Relaxed point defects in ScHfZn4 (F-43m)

Each is one defect in a periodic cell, named by the atoms that it adds and removes. Nearby atoms may have rearranged, and its site needn't be the most stable one. Unless it was free, the lattice is the bulk crystal's, which may come from another functional.

One Hf vacancy (Hf7Sc8Zn32, net moment 11.4 μB), relaxed in r2SCAN:
47
Lattice="0 -7.3188 -7.3188 7.3188 0 7.3188 -7.3188 -7.3188 0" pbc="T T T"
Sc -7.229 -14.548 -7.229
Sc -3.749 -11.068 -7.229
Hf -1.83 -9.149 -5.522
Zn -2.714 -11.863 -4.545
Zn -4.545 -10.033 -4.545
Zn 0.885 -8.264 -4.545
Zn -0.945 -6.434 -4.545
Sc -3.749 -14.548 -3.749
Sc -7.229 -11.068 -3.749
Zn -4.545 -11.863 -2.714
Zn -2.736 -10.055 -2.736
Zn -0.923 -8.242 -2.736
Zn 0.885 -6.434 -2.714
Hf -1.83 -12.84 -1.83
Hf -5.522 -9.149 -1.83
Hf 1.862 -9.149 -1.83
Hf -1.83 -5.457 -1.83
Zn 0.885 -11.863 -0.945
Zn -0.923 -10.055 -0.923
Zn -2.736 -8.242 -0.923
Zn 4.575 -8.234 -0.916
Zn -4.545 -6.434 -0.945
Zn 2.747 -6.407 -0.923
Zn 0.912 -4.572 -0.923
Zn -0.916 -2.744 -0.916
Sc 0.002 -7.317 0.002
Sc 3.657 -3.661 0.002
Zn -0.945 -11.863 0.885
Zn 0.885 -10.033 0.885
Zn -4.545 -8.264 0.885
Zn 2.747 -8.242 0.912
Zn -2.714 -6.434 0.885
Zn 4.582 -6.407 0.912
Zn -0.923 -4.572 0.912
Zn 0.912 -2.737 0.912
Hf 1.83 -5.489 1.83
Hf -1.83 -9.149 1.862
Zn 0.912 -8.242 2.747
Zn -0.923 -6.407 2.747
Zn 4.582 -4.572 2.747
Zn 2.747 -2.737 2.747
Sc 3.657 -7.317 3.657
Sc 0.002 -3.661 3.657
Zn -0.916 -8.234 4.575
Zn 0.912 -6.407 4.582
Zn 2.747 -4.572 4.582
Zn 4.575 -2.744 4.575
